Relaxed point defects in Ta2Nb3C4 (C2/m)

Each is one defect in a periodic cell, named by the atoms that it adds and removes. Nearby atoms may have rearranged, and its site needn't be the most stable one. Unless it was free, the lattice is the bulk crystal's, which may come from another functional.

One interstitial Be atom (BeC32Nb24Ta16), relaxed in r2SCAN with the lattice free:
73
Lattice="3.8791 6.3362 -6.7052 -7.7583 0 13.4105 10.461 0 0.0008" pbc="T T T"
Nb 14.33 6.33 -6.696
C 7.684 6.33 -6.015
Nb 11.439 6.33 -5.414
C 10.017 4.744 -4.66
C 4.78 6.33 -4.673
Ta 3.466 4.735 -4.1
Ta 8.704 6.33 -4.085
Ta 5.66 3.161 -2.641
Ta 10.88 4.735 -2.633
Ta 5.642 6.33 -2.648
C 9.541 3.184 -2.058
C 4.329 4.744 -2.073
C 9.565 6.33 -2.06
Nb 8.134 1.585 -1.318
Nb 2.915 3.17 -1.312
Nb 8.126 4.756 -1.329
Nb 2.906 6.33 -1.319
C 1.45 1.579 -0.665
C 6.677 3.163 -0.682
C 1.45 4.739 -0.688
C 6.661 6.33 -0.718
Nb 5.233 1.576 0.002
Nb 10.464 3.161 -0.013
Nb 5.233 4.747 -0.029
Nb 10.477 6.33 -0.036
C 9.017 4.744 0.637
C 3.78 6.33 0.65
C 9.016 1.584 0.66
C 3.79 3.16 0.654
Nb 2.341 1.567 1.302
Nb 7.552 3.152 1.285
Nb 2.332 4.738 1.291
Nb 7.541 6.33 1.29
C 6.137 1.579 2.046
C 0.925 3.139 2.03
C 6.113 4.745 2.034
C 0.923 6.33 2.03
Ta -0.413 1.587 2.605
Ta 4.806 3.162 2.613
Ta -0.401 4.759 2.599
Ta 4.78 6.33 2.606
Be 8.524 6.33 3.339
Ta 7.001 1.587 4.072
Ta 1.781 3.162 4.064
Ta 6.988 4.759 4.079
Ta 1.808 6.33 4.072
C 0.45 1.579 4.632
C 5.662 3.139 4.647
C 0.475 4.745 4.644
C 5.664 6.33 4.648
Nb 4.247 1.567 5.376
Nb -0.964 3.152 5.393
Nb 4.255 4.738 5.387
Nb -0.954 6.33 5.388
C -2.429 1.584 6.017
C 2.798 3.16 6.023
C -2.429 4.744 6.041
C 2.807 6.33 6.028
Nb 1.354 1.576 6.676
Nb 6.585 3.161 6.692
Nb 1.354 4.747 6.707
C 5.137 1.579 7.342
C -0.089 3.163 7.36
C 5.137 4.739 7.366
Nb -1.547 1.585 7.996
Nb 3.672 3.17 7.99
Nb -1.539 4.756 8.007
C 2.233 1.578 8.739
C -2.954 3.184 8.736
Ta -4.28 1.564 9.304
Ta 0.927 3.161 9.319
Ta 3.109 1.564 10.784
C -3.404 1.578 11.349
